Relaxed point defects in CdS2 (Pnnm)

Each is one defect in a periodic cell, named by the atoms that it adds and removes. Nearby atoms may have rearranged, and its site needn't be the most stable one. Unless it was free, the lattice is the bulk crystal's, which may come from another functional.

One interstitial Cd atom (Cd17S32, charge +2), relaxed in r2SCAN+rVV10:
49
Lattice="0 6.314 -8.0733 0 -6.314 -8.0733 -10.1169 6.314 0" pbc="T T T"
S -1.743 0.586 -14.141
Cd -2.5 3.08 -14.076
S -8.546 5.693 -14.106
S -0.883 -2.523 -12.09
Cd -0.064 0.027 -12.119
S -4.266 2.561 -12.085
S -5.92 3.812 -12.14
S -9.327 8.881 -12.143
Cd -5.072 6.338 -11.965
S -6.931 0.653 -10.379
S -3.28 -0.611 -10.33
Cd -7.707 3.356 -10.187
S -1.658 0.655 -10.099
Cd -2.519 3.182 -10.116
S -8.459 5.822 -10.093
S -3.415 5.69 -10.017
S -6.758 6.993 -10.035
S -5.959 -2.524 -8.079
S -0.874 -2.545 -8.063
Cd -4.187 -0.705 -8.069
Cd -6.362 1.077 -8.076
S -4.198 2.55 -8.075
S -9.272 2.597 -8.084
S -5.921 3.764 -8.079
S -0.874 3.783 -8.064
Cd -10.105 6.323 -8.069
Cd -5.078 6.387 -8.073
Cd -0.104 6.355 -8.076
S -9.305 8.894 -8.088
S -4.231 8.922 -8.072
S -3.418 5.689 -6.127
S -6.761 6.991 -6.115
S -1.659 0.653 -6.049
Cd -2.523 3.179 -6.019
Cd -7.705 3.359 -5.982
S -8.461 5.82 -6.04
Cd -7.666 9.49 -6.035
S -3.283 -0.609 -5.808
S -6.935 0.652 -5.774
Cd -5.068 6.342 -4.179
S -4.268 2.559 -4.059
S -0.875 -2.526 -4.039
Cd -0.058 0.028 -4.025
S -5.921 3.811 -4.021
S -9.331 8.889 -4.034
Cd -2.501 3.077 -2.056
Cd -7.665 3.176 -2.066
S -1.742 0.587 -2.019
S -8.542 5.693 -2.033

One interstitial Cd atom (Cd17S32, charge -2), relaxed in r2SCAN+rVV10:
49
Lattice="0 6.314 -8.0733 0 -6.314 -8.0733 -10.1169 6.314 0" pbc="T T T"
S -1.761 0.559 -14.252
Cd -2.447 3.09 -14.111
Cd -7.585 3.222 -14.109
S -8.414 5.656 -14.086
Cd -0.034 0.009 -12.3
S -9.284 2.602 -12.061
S -4.273 2.576 -12.126
S -0.879 3.735 -12.062
S -9.271 8.907 -12.141
S -5.969 3.769 -12.044
Cd -5.109 6.295 -11.866
S -3.299 -0.627 -10.637
S -6.829 0.605 -10.427
S -1.671 0.611 -10.431
S -8.608 5.966 -10.137
S -6.859 7.055 -10.059
Cd -2.661 3.066 -10.026
Cd -7.868 3.482 -9.997
S -3.417 5.629 -9.906
S -5.801 -2.389 -8.058
S -1.437 -2.083 -8.083
Cd -10.084 0.024 -8.101
Cd -0.203 0.111 -8.07
Cd -6.304 1.481 -8.097
S -3.793 1.823 -8.068
S -8.994 2.246 -8.055
S -0.846 3.839 -8.074
S -6.205 4.08 -8.087
Cd -5.222 6.348 -8.066
S -4.318 8.775 -8.088
S -9.317 8.899 -8.067
Cd -3.708 -0.695 -8.049
S -3.413 5.621 -6.209
Cd -2.656 3.071 -6.122
Cd -7.794 3.439 -6.112
S -6.849 7.06 -6.096
S -8.573 5.937 -6.011
S -6.779 0.568 -5.766
S -1.645 0.626 -5.733
S -3.247 -0.636 -5.47
Cd -5.108 6.333 -4.272
S -5.944 3.785 -4.077
S -0.886 3.752 -4.093
S -4.286 2.545 -4.04
Cd -0.011 0.001 -3.879
Cd -2.48 3.102 -2.057
S -8.419 5.647 -2.07
S -1.771 0.572 -1.951
Cd -7.572 3.214 -2.018

One interstitial Cd atom (Cd17S32, charge +1, atomic moments summing to 0.7 μB), loosely relaxed in r2SCAN+rVV10:
49
Lattice="0 6.314 -8.0733 0 -6.314 -8.0733 -10.1169 6.314 0" pbc="T T T"
S -1.72 0.613 -14.163
S -8.511 5.643 -14.052
S -0.88 -2.546 -12.087
Cd -0.064 -0.001 -12.135
S -4.233 2.561 -12.098
S -5.914 3.776 -12.107
S -9.321 8.86 -12.115
Cd -4.996 6.298 -11.919
S -6.834 0.546 -10.419
S -3.319 -0.578 -10.305
S -1.665 0.659 -10.154
Cd -7.727 3.336 -10.183
Cd -2.503 3.169 -10.104
S -8.449 5.811 -10.09
Cd -7.631 9.47 -10.106
S -3.369 5.682 -9.98
S -6.743 6.979 -10.035
Cd -0.054 -6.238 -8.088
S -5.941 -2.447 -8.072
S -1.077 -2.406 -8.069
Cd -4.415 -0.342 -8.075
Cd -0.048 -0.04 -8.086
Cd -6.855 1.22 -8.06
S -9.091 2.473 -8.075
S -4.167 2.477 -8.076
S -5.834 3.744 -8.072
S -0.827 3.809 -8.065
Cd -5.076 6.392 -8.068
S -9.299 8.861 -8.082
S -4.297 8.915 -8.074
S -3.369 5.676 -6.164
Cd -2.524 -3.169 -6.069
S -8.453 5.818 -6.065
S -6.747 6.983 -6.102
S -1.662 0.656 -6.011
Cd -2.502 3.164 -6.035
Cd -7.727 3.35 -5.963
Cd -7.628 9.475 -6.048
S -3.324 -0.568 -5.839
S -6.851 0.545 -5.706
Cd -4.987 6.307 -4.222
S -4.24 2.554 -4.054
S -0.87 -2.544 -4.042
Cd -0.052 0.003 -4.032
S -5.911 3.78 -4.037
S -9.325 8.868 -4.045
S -8.502 5.65 -2.102
S -1.718 0.611 -2.019
Cd -2.53 3.133 -1.994

One interstitial S atom (Cd16S33, charge +2), relaxed in r2SCAN+rVV10:
49
Lattice="0 6.314 -8.0733 0 -6.314 -8.0733 -10.1169 6.314 0" pbc="T T T"
Cd -0.038 0.122 -16.009
S -8.397 5.724 -14.081
S -1.668 0.65 -14.048
Cd -7.63 3.154 -13.991
Cd -4.802 0.037 -12.258
S -0.813 -2.523 -12.052
Cd -0.013 0.006 -12.069
S -4.207 2.618 -12.125
S -5.883 3.809 -12.106
S -9.298 8.845 -12.093
S -9.287 2.528 -11.931
Cd -2.524 -3.11 -10.069
S -3.384 -0.586 -10.086
S -3.373 5.719 -10.108
S -6.717 6.935 -10.087
S -1.72 0.631 -10.031
Cd -2.513 3.171 -10.047
Cd -7.594 3.422 -9.978
S -8.453 5.818 -10.035
Cd -7.619 9.353 -10.002
S -6.327 1.171 -9.73
S -0.839 -2.51 -8.067
Cd -5.035 6.384 -8.103
S -4.232 8.907 -8.051
S -5.931 -2.536 -8.015
S -9.272 2.613 -8.028
S -4.181 2.607 -7.976
S -0.84 3.786 -8.012
Cd -10.113 6.324 -7.992
Cd -4.99 -0.088 -7.905
S -5.815 3.846 -7.874
S -9.323 8.859 -7.904
S -3.29 5.707 -6.177
Cd -2.535 -3.133 -6.07
S -6.743 6.962 -6.102
S -3.334 -0.584 -5.974
S -6.759 0.656 -5.97
S -1.69 0.657 -6.035
Cd -7.592 3.187 -5.954
Cd -2.507 3.178 -5.96
S -8.387 5.729 -5.982
S -0.879 -2.599 -4.056
Cd -5.049 0.029 -4.022
Cd -0.191 -0.025 -4.011
S -4.251 2.599 -3.957
S -5.87 3.865 -3.944
S -7.447 6.422 -2.914
S -1.741 0.656 -1.957
S -8.804 5.368 -1.842

One interstitial S atom (Cd16S33, charge -2), loosely relaxed in r2SCAN+rVV10:
49
Lattice="0 6.314 -8.0733 0 -6.314 -8.0733 -10.1169 6.314 0" pbc="T T T"
S -1.744 0.523 -14.206
Cd -2.553 3.007 -14.244
S -9.017 5.501 -14.039
S -7.475 6.393 -13.054
S -5.765 3.901 -12.272
Cd -5.078 0.076 -12.159
S -9.235 8.847 -12.177
S -4.162 2.562 -12.13
S -0.926 -2.619 -12.034
Cd -0.289 0.073 -12.043
S -3.339 -0.647 -10.199
S -6.74 0.732 -10.25
Cd -2.471 3.188 -10.156
Cd -7.428 3.274 -10.22
S -3.275 5.706 -10.065
S -8.354 5.755 -10.13
S -6.678 6.973 -10.066
S -1.726 0.633 -10.011
Cd -4.917 -0.326 -8.183
S -4.194 2.546 -8.17
S -5.749 3.918 -8.233
S -9.406 8.743 -8.179
S -4.117 -3.685 -8.117
S -0.688 -2.595 -8.061
S -9.101 2.546 -8.119
S -0.843 3.786 -8.114
Cd -10.058 6.217 -8.146
Cd -4.895 6.578 -8.106
S -6.798 -1.882 -8.024
S -6.245 1.044 -6.283
S -1.642 0.661 -6.183
S -8.372 5.725 -6.151
S -3.23 -0.661 -6.083
Cd -2.55 3.19 -6.123
Cd -7.448 3.304 -6.125
S -3.454 5.686 -6.08
S -6.729 6.979 -6.132
Cd -7.641 9.435 -6.104
Cd -0.014 0.037 -4.241
S -0.807 -2.549 -4.127
Cd -4.736 0.1 -4.037
S -4.129 2.673 -4.005
S -5.853 3.813 -3.977
S -9.284 8.919 -4.025
S -8.419 5.86 -2.372
S -1.554 0.524 -2.123
Cd -7.542 3.178 -1.981
Cd -2.474 3.011 -1.875
Cd -9.865 6.31 -0.21

One interstitial S atom (Cd16S33, charge +1, atomic moments summing to 0.7 μB), relaxed in r2SCAN+rVV10:
49
Lattice="0 6.314 -8.0733 0 -6.314 -8.0733 -10.1169 6.314 0" pbc="T T T"
Cd -0.029 0.116 -16.014
S -1.666 0.653 -14.052
S -8.401 5.726 -14.071
Cd -7.636 3.15 -13.992
Cd -4.814 0.04 -12.217
S -0.822 -2.517 -12.064
Cd -0.007 0.007 -12.068
S -4.195 2.624 -12.126
S -5.882 3.812 -12.099
S -9.296 8.853 -12.099
Cd -2.521 -3.113 -10.082
S -3.363 -0.587 -10.066
S -3.388 5.721 -10.086
S -6.725 6.941 -10.077
S -1.694 0.633 -10.036
Cd -2.527 3.171 -10.037
Cd -7.585 3.401 -9.983
S -8.452 5.807 -10.032
Cd -7.609 9.371 -10.012
S -6.327 1.154 -9.747
S -0.831 -2.515 -8.062
Cd -5.039 6.388 -8.084
S -4.232 8.912 -8.064
S -5.936 -2.534 -8.012
S -9.256 2.609 -8.026
S -4.19 2.615 -7.98
S -0.836 3.782 -8.015
Cd -10.111 6.321 -7.993
Cd -4.987 -0.084 -7.914
S -5.828 3.866 -7.871
S -9.31 8.851 -7.92
Cd -2.535 -3.136 -6.078
S -3.302 5.719 -6.143
S -6.734 6.959 -6.077
S -3.344 -0.589 -5.968
S -6.752 0.654 -5.98
S -1.696 0.651 -6.043
Cd -2.509 3.185 -5.981
S -8.397 5.738 -5.978
Cd -7.569 3.201 -5.948
S -0.886 -2.604 -4.052
Cd -5.058 0.033 -4.014
Cd -0.211 -0.025 -4.009
S -4.229 2.577 -3.983
S -5.852 3.855 -3.926
S -9.303 8.83 -3.869
S -7.469 6.431 -2.953
S -1.745 0.655 -1.948
S -8.812 5.367 -1.86

Cd in place of one S atom (Cd17S31, charge +2), loosely relaxed in r2SCAN+rVV10:
48
Lattice="0 6.314 -8.0733 0 -6.314 -8.0733 -10.1169 6.314 0" pbc="T T T"
S -1.688 0.556 -14.276
S -8.501 5.949 -14.318
S -5.803 3.819 -12.36
Cd -4.878 0.035 -12.209
Cd -0.052 0.023 -12.191
S -4.182 2.55 -12.19
S -0.857 -2.515 -12.075
S -9.264 8.876 -12.134
Cd -7.422 3.391 -10.476
S -8.451 5.735 -10.157
S -3.424 -0.591 -10.082
S -1.719 0.592 -10.115
Cd -2.602 3.112 -10.125
S -3.422 5.675 -10.055
S -6.768 6.941 -10.086
Cd -7.633 9.458 -10.019
Cd -2.421 -3.105 -9.938
S -7.194 0.859 -9.57
Cd -0.357 5.897 -8.282
S -5.905 -2.476 -8.078
Cd -0.058 -0.163 -8.122
S -4.335 2.6 -8.06
S -6.065 3.759 -8.088
Cd -5.135 6.395 -8.051
S -9.309 8.741 -8.091
S -0.569 -2.746 -8.021
Cd -4.973 0.022 -7.978
Cd -8.781 2.049 -7.971
S -0.964 3.49 -8.03
S -4.232 8.918 -8.037
S -3.364 5.654 -6.156
Cd -7.666 9.533 -6.171
Cd -2.398 -3.125 -6.119
S -1.693 0.6 -6.128
S -8.39 5.703 -6.094
S -3.356 -0.622 -5.981
S -6.736 0.726 -5.978
S -6.751 6.965 -5.958
Cd -2.615 3.097 -5.945
Cd -7.311 3.363 -5.709
Cd -0.026 0.019 -4.155
S -9.287 8.921 -4.116
S -0.83 -2.546 -4.019
Cd -5.021 0.061 -3.977
S -4.183 2.582 -3.893
S -5.79 3.882 -3.768
S -1.763 0.6 -2.113
S -8.529 5.699 -2.098

Cd in place of one S atom (Cd17S31, charge +1, atomic moments summing to 0.6 μB), relaxed in r2SCAN+rVV10:
48
Lattice="0 6.314 -8.0733 0 -6.314 -8.0733 -10.1169 6.314 0" pbc="T T T"
S -1.686 0.602 -14.166
S -8.443 5.73 -14.122
S -5.833 3.806 -12.268
S -4.182 2.567 -12.184
S -0.832 -2.55 -12.09
Cd -0.022 -0.005 -12.092
Cd -5.054 0.052 -12.136
S -9.276 8.86 -12.146
Cd -7.364 3.219 -10.311
S -3.414 -0.558 -10.123
S -6.753 0.616 -10.081
S -1.728 0.642 -10.12
Cd -2.565 3.164 -10.139
S -8.44 5.662 -10.065
S -3.361 5.706 -10.053
S -6.77 6.895 -10.088
Cd -7.609 9.45 -10.074
Cd -2.526 -3.095 -10.034
S -5.931 -2.538 -8.073
S -0.939 -2.432 -8.081
Cd -5.042 -0.007 -8.06
Cd -0.1 -0.008 -8.068
Cd -9.114 2.398 -8.113
S -4.275 2.576 -8.077
S -0.893 3.644 -8.075
S -5.962 3.77 -8.08
Cd -0.08 6.059 -8.078
Cd -5.08 6.352 -8.062
S -9.295 8.801 -8.088
S -4.259 8.87 -8.07
Cd -2.496 -3.11 -6.116
S -8.44 5.649 -6.074
S -3.365 5.698 -6.069
Cd -7.628 9.454 -6.102
S -3.401 -0.562 -6.007
S -6.758 0.619 -6.045
S -1.724 0.646 -6.019
Cd -2.567 3.162 -6.017
S -6.784 6.898 -6.042
Cd -7.385 3.213 -5.861
S -0.83 -2.549 -4.058
Cd -5.041 0.048 -3.991
Cd -0.018 -0.005 -4.038
S -4.18 2.558 -3.974
S -9.274 8.871 -4.008
S -5.835 3.796 -3.907
S -1.683 0.612 -1.982
S -8.431 5.714 -2.031

S in place of one Cd atom (Cd15S33, charge -2), relaxed in r2SCAN+rVV10:
48
Lattice="0 6.314 -8.0733 0 -6.314 -8.0733 -10.1169 6.314 0" pbc="T T T"
S -1.09 1.022 -14.664
Cd -7.561 3.209 -14.12
S -8.384 5.683 -14.14
S -2.285 0.228 -13.238
S -0.75 -2.537 -12.277
S -4.179 2.456 -12.304
S -5.841 3.73 -12.111
S -9.227 8.88 -12.097
Cd -9.827 6.245 -12.012
S -3.311 -0.639 -10.182
S -6.724 0.55 -10.162
Cd -2.474 3.1 -10.234
S -3.336 5.684 -10.219
S -6.7 6.965 -10.188
S -1.627 0.567 -10.052
Cd -7.544 3.104 -10.125
S -8.329 5.709 -9.932
S -0.654 -2.377 -8.452
Cd -5.035 -0.023 -8.168
S -9.27 2.537 -8.211
S -4.197 2.496 -8.237
S -0.782 3.852 -8.225
Cd -5.02 6.342 -8.236
S -5.845 -2.564 -8.092
S -5.86 3.726 -8.114
S -9.278 8.878 -8.088
Cd -10.074 6.407 -7.915
Cd -2.283 -3.051 -6.366
Cd -2.398 3.107 -6.293
Cd -7.653 3.098 -6.172
S -3.681 5.394 -6.169
S -6.798 6.933 -6.182
S -3.318 -0.638 -6.144
S -6.694 0.571 -6.105
S -1.662 0.59 -5.932
S -8.439 5.686 -5.924
S -4.208 2.512 -4.175
S -0.788 -2.542 -4.127
Cd -5.028 -0.045 -4.12
S -5.939 3.651 -4.076
Cd -5.212 6.252 -4.123
S -9.244 8.796 -4.076
Cd -10.059 6.274 -3.75
Cd -2.482 3.086 -2.228
Cd -7.606 3.248 -2.006
S -1.683 0.596 -1.918
S -8.433 5.736 -1.758
S -4.15 2.553 -0.097

S in place of one Cd atom (Cd15S33, charge -4), loosely relaxed in r2SCAN+rVV10:
48
Lattice="0 6.314 -8.0733 0 -6.314 -8.0733 -10.1169 6.314 0" pbc="T T T"
Cd -7.584 3.238 -14.181
S -8.567 5.714 -14.22
Cd -2.644 3.184 -14.14
S -1.838 0.654 -13.662
S -9.282 8.841 -12.168
S -4.248 2.477 -12.044
S -9.108 2.719 -11.955
S -5.975 3.616 -12.011
Cd -9.962 6.255 -12.026
S -0.756 -2.522 -11.927
S -3.473 5.451 -10.546
S -3.332 -0.571 -10.157
S -6.64 6.887 -10.23
S -6.747 0.575 -10.148
Cd -2.538 -3.078 -10.044
S -1.618 0.575 -9.958
Cd -2.356 3.106 -10.003
Cd -7.58 3.249 -9.884
S -8.383 5.793 -9.948
S -1.708 6.955 -8.38
Cd -5.154 -0.157 -8.162
S -0.651 3.978 -8.161
Cd -4.671 6.19 -8.226
S -4.209 8.735 -8.187
S -9.249 8.848 -8.157
S -0.765 -2.444 -8.009
S -4.133 2.46 -8.032
S -9.254 2.587 -8.004
S -5.73 3.778 -8.017
Cd -0.14 0.104 -7.735
S -3.739 -0.916 -6.281
S -6.899 0.626 -6.2
S -6.623 6.97 -6.229
Cd -7.58 3.173 -6.093
Cd -2.204 3.171 -6.144
S -8.246 5.707 -6.031
S -3.332 5.595 -5.894
S -1.321 0.901 -5.698
Cd -5.145 -0.081 -4.374
S -0.811 -2.529 -4.061
S -4.19 2.541 -4.071
S -5.889 3.739 -4.08
Cd -5.131 6.309 -4.109
Cd -9.814 6.402 -3.967
S -1.931 0.499 -2.32
Cd -7.629 3.128 -2.117
S -8.457 5.722 -1.88
S -5.968 3.595 -0.17

S in place of one Cd atom (Cd15S33, charge +1, atomic moments summing to 0.7 μB), loosely relaxed in r2SCAN+rVV10:
48
Lattice="0 6.314 -8.0733 0 -6.314 -8.0733 -10.1169 6.314 0" pbc="T T T"
S -8.541 5.655 -14.031
S -1.78 0.681 -13.925
S -4.292 2.568 -12.225
S -0.864 -2.508 -12.094
S -5.972 3.775 -12.128
S -9.308 8.891 -12.132
Cd -0.168 0.109 -11.926
S -6.709 0.634 -10.223
Cd -2.708 3.177 -10.226
S -6.743 6.917 -10.179
S -3.331 -0.618 -10.112
Cd -7.673 3.155 -10.059
S -8.437 5.731 -10.102
S -3.335 5.721 -10.127
S -1.743 0.699 -9.918
Cd -5.049 -0.023 -8.178
Cd -5.034 6.302 -8.162
S -9.193 8.858 -8.151
S -5.883 -2.561 -8.11
S -0.815 -2.547 -8.087
S -9.303 2.486 -8.09
S -4.166 2.564 -8.074
S -5.869 3.754 -8.094
S -4.202 8.857 -8.087
Cd -10.099 6.257 -8.003
S -0.567 3.956 -7.884
S -9.806 12.104 -7.738
S -6.902 0.548 -6.238
Cd -2.508 -3.083 -6.085
S -3.392 -0.548 -6.111
Cd -7.666 3.175 -6.131
S -3.374 5.736 -6.054
S -6.716 6.848 -6.105
Cd -7.505 9.34 -6.1
S -1.712 0.671 -6.039
S -8.448 5.73 -6.006
Cd -2.637 3.178 -5.945
Cd -5.066 -0.032 -4.099
S -5.908 3.742 -4.128
Cd -5.027 6.282 -4.069
S -9.29 8.922 -4.09
S -0.86 -2.508 -3.997
Cd -0.085 0.094 -3.973
S -4.254 2.51 -4.003
S -8.304 5.695 -2.247
Cd -7.52 3.168 -2.114
Cd -2.469 3.056 -2.003
S -1.613 0.544 -1.863

S in place of one Cd atom (Cd15S33, charge -1, atomic moments summing to 0.7 μB), loosely relaxed in r2SCAN+rVV10:
48
Lattice="0 6.314 -8.0733 0 -6.314 -8.0733 -10.1169 6.314 0" pbc="T T T"
S -1.095 1.037 -14.702
S -8.424 5.689 -14.154
Cd -7.573 3.207 -14.15
S -2.286 0.224 -13.327
S -0.766 -2.54 -12.26
S -4.167 2.48 -12.26
S -5.839 3.718 -12.154
S -9.229 8.871 -12.106
Cd -9.818 6.244 -11.994
S -3.309 -0.646 -10.184
S -6.727 0.559 -10.154
Cd -2.459 3.125 -10.19
S -3.339 5.678 -10.217
S -6.707 6.974 -10.187
S -1.638 0.574 -10.082
Cd -7.527 3.106 -10.14
S -8.314 5.692 -9.943
S -0.675 -2.429 -8.396
Cd -5.053 -0.015 -8.166
S -9.26 2.525 -8.214
S -4.203 2.503 -8.223
S -0.76 3.851 -8.201
Cd -5.033 6.355 -8.25
S -5.833 -2.566 -8.09
S -5.861 3.736 -8.116
S -9.272 8.863 -8.095
Cd -10.075 6.381 -7.956
Cd -2.33 -3.007 -6.289
Cd -2.382 3.058 -6.285
Cd -7.637 3.109 -6.166
S -3.671 5.371 -6.2
S -6.77 6.931 -6.16
S -3.338 -0.602 -6.142
S -6.731 0.565 -6.097
S -1.637 0.568 -5.947
S -8.416 5.692 -5.942
S -4.204 2.517 -4.162
S -0.787 -2.548 -4.112
Cd -5.033 -0.03 -4.114
S -5.931 3.657 -4.075
Cd -5.209 6.242 -4.101
S -9.242 8.822 -4.09
Cd -10.049 6.282 -3.767
Cd -2.486 3.074 -2.21
Cd -7.608 3.263 -2.012
S -1.685 0.584 -1.925
S -8.436 5.743 -1.764
S -4.138 2.551 -0.067

S in place of one Cd atom (Cd31S65, charge +2), relaxed in r2SCAN+rVV10:
96
Lattice="10.1169 0 8.0733 -10.1169 0 8.0733 0 -12.6279 8.0733" pbc="T T T"
S 0.012 -0.004 0.018
S 1.61 -0.57 1.891
Cd 0 -6.311 4.038
S 0.854 -3.739 4.023
S -0.837 -2.54 4.029
S -3.388 -0.615 6.029
S 1.713 -0.605 6.03
S 1.682 -6.923 6.069
S -1.675 -5.715 6.065
Cd -2.517 -3.167 6.061
Cd 2.545 -3.164 6.062
S 6.815 -0.59 6.108
S 0.751 -10.207 8.079
S -0.826 -8.907 8.075
Cd -5.057 -6.315 8.071
Cd 0.011 -6.281 8.077
Cd 5.058 -6.313 8.075
S -4.22 -3.759 8.073
S 5.954 -3.752 8.074
S 0.856 -3.742 8.075
S -5.905 -2.55 8.074
S -0.831 -2.536 8.072
S 4.262 -2.548 8.076
Cd -5.025 -0.013 8.066
Cd 0.002 0 8.08
S -1.631 -12.05 9.989
S 6.814 -0.589 10.042
Cd 2.536 -9.457 10.123
Cd -2.556 -9.435 10.092
S -3.372 -6.904 10.097
S 1.684 -6.924 10.082
S 6.747 -6.91 10.082
S -6.745 -5.726 10.094
S -1.676 -5.712 10.085
S 3.372 -5.714 10.083
Cd -7.561 -3.196 10.09
Cd -2.518 -3.163 10.083
Cd 2.546 -3.165 10.089
Cd 7.583 -3.168 10.123
S -3.391 -0.612 10.109
S 1.713 -0.605 10.122
Cd -0.011 -12.622 12.14
S -4.224 -10.094 12.108
S 0.835 -10.083 12.104
S 5.896 -10.097 12.112
S -5.897 -8.871 12.097
S -0.855 -8.883 12.096
S 4.221 -8.876 12.126
Cd -5.059 -6.31 12.123
Cd -0.001 -6.312 12.112
Cd 5.06 -6.316 12.098
S 5.896 -3.754 12.125
S -4.225 -3.749 12.093
S 0.854 -3.741 12.127
S -5.9 -2.527 12.105
S -0.837 -2.542 12.119
S 4.223 -2.531 12.113
S -1.717 -12.019 14.114
S 3.387 -12.013 14.103
Cd -7.585 -9.457 14.101
Cd -2.55 -9.457 14.131
Cd 2.518 -9.462 14.138
Cd 7.566 -9.444 14.129
S -3.371 -6.907 14.139
S 1.675 -6.913 14.137
S 6.746 -6.908 14.125
S -6.747 -5.714 14.14
S -1.684 -5.696 14.143
S 3.372 -5.721 14.124
Cd -2.542 -3.162 14.096
Cd 2.557 -3.189 14.128
S -6.813 -12.035 14.173
S 1.634 -0.576 14.243
Cd 5.027 -12.613 16.143
S -4.261 -10.076 16.145
S 0.831 -10.091 16.149
S 5.904 -10.077 16.148
S -5.952 -8.872 16.148
S -0.857 -8.886 16.146
S 4.219 -8.868 16.149
Cd -0.013 -6.349 16.145
S 0.827 -3.718 16.147
S -0.74 -2.408 16.15
S -6.826 -12.038 18.098
S -1.716 -12.021 18.193
S 3.386 -12.012 18.185
Cd -2.546 -9.461 18.16
Cd 2.517 -9.461 18.162
S 1.673 -6.913 18.156
S -1.682 -5.7 18.152
Cd -5.055 -12.626 20.183
Cd -0.005 -12.625 20.172
Cd 5.058 -12.626 20.179
S 0.836 -10.084 20.194
S -0.854 -8.882 20.197
S -1.62 -12.053 22.326

One Cd vacancy (Cd31S64, charge -2), relaxed in r2SCAN+rVV10:
95
Lattice="10.1169 0 8.0733 -10.1169 0 8.0733 0 -12.6279 8.0733" pbc="T T T"
S 1.671 -0.583 1.877
Cd -0.001 -6.314 4.038
S 0.831 -3.76 4.039
S -0.851 -2.55 4.044
Cd -5.059 0 4.036
Cd 5.058 0 4.036
Cd -2.549 -3.149 6.036
Cd 2.525 -3.126 6.041
S 1.655 -0.583 6.012
S 6.732 -0.576 6.015
S 1.696 -6.928 6.051
S -1.704 -5.712 6.058
S -3.365 -0.596 6.07
S 0.77 -10.194 8.075
S -0.8 -8.837 8.072
Cd -5.059 -6.314 8.074
Cd 0.011 -6.313 8.074
Cd 5.058 -6.314 8.074
S -4.209 -3.762 8.074
S 0.84 -3.753 8.075
S 5.879 -3.771 8.075
S -0.856 -2.561 8.075
S 4.196 -2.563 8.075
S -5.889 -2.546 8.075
Cd -0.001 0.001 8.075
Cd 5.104 -0.029 8.073
S -1.671 -12.048 9.949
Cd 2.456 -9.537 10.002
Cd 7.66 -3.09 10.003
Cd -2.471 -9.563 10.066
S -3.361 -6.959 10.085
S 1.696 -6.928 10.097
S 6.748 -6.925 10.097
S -6.756 -5.668 10.086
S -1.703 -5.711 10.091
S 3.367 -5.701 10.097
Cd -7.645 -3.067 10.07
Cd -2.549 -3.15 10.113
Cd 2.525 -3.125 10.11
S -3.364 -0.596 10.076
S 1.655 -0.582 10.139
S 6.733 -0.578 10.13
Cd 0 -12.627 11.91
S -4.219 -10.062 12.105
S 0.85 -10.075 12.118
S 5.898 -10.062 12.115
S -0.833 -8.867 12.109
S 4.198 -8.872 12.059
Cd -5.058 -6.315 12.094
Cd -0.001 -6.314 12.111
Cd 5.057 -6.312 12.128
S 0.832 -3.76 12.113
S 5.918 -3.754 12.06
S -5.899 -2.566 12.107
S -0.851 -2.552 12.104
S 4.218 -2.565 12.117
S -5.919 -8.874 12.162
S -4.199 -3.755 12.163
Cd -0.001 -0.001 12.314
S -6.734 -12.05 14.09
S -1.656 -12.045 14.084
S 3.363 -12.031 14.144
Cd -2.526 -9.502 14.112
Cd 2.548 -9.478 14.109
S 6.755 -6.959 14.136
S -3.368 -6.926 14.125
S 1.702 -6.916 14.131
S -6.749 -5.702 14.125
S -1.697 -5.7 14.125
S 3.359 -5.668 14.137
Cd 7.644 -9.56 14.152
Cd -7.662 -9.538 14.219
Cd -2.457 -3.09 14.22
Cd 2.47 -3.064 14.156
S 1.67 -0.58 14.274
Cd -5.106 -12.598 16.147
S -4.197 -10.065 16.147
S 0.855 -10.067 16.148
S 5.887 -10.082 16.147
S -5.881 -8.857 16.146
S -0.841 -8.874 16.147
S 4.208 -8.866 16.148
Cd -0.013 -6.314 16.148
S 0.799 -3.791 16.149
S -0.772 -2.434 16.148
S -6.734 -12.051 18.205
S -1.656 -12.045 18.211
S 3.363 -12.031 18.15
Cd -2.526 -9.502 18.181
Cd 2.547 -9.478 18.187
S 1.702 -6.916 18.164
S -1.698 -5.699 18.171
S 0.85 -10.077 20.178
S -0.832 -8.868 20.183
S -1.672 -12.045 22.345
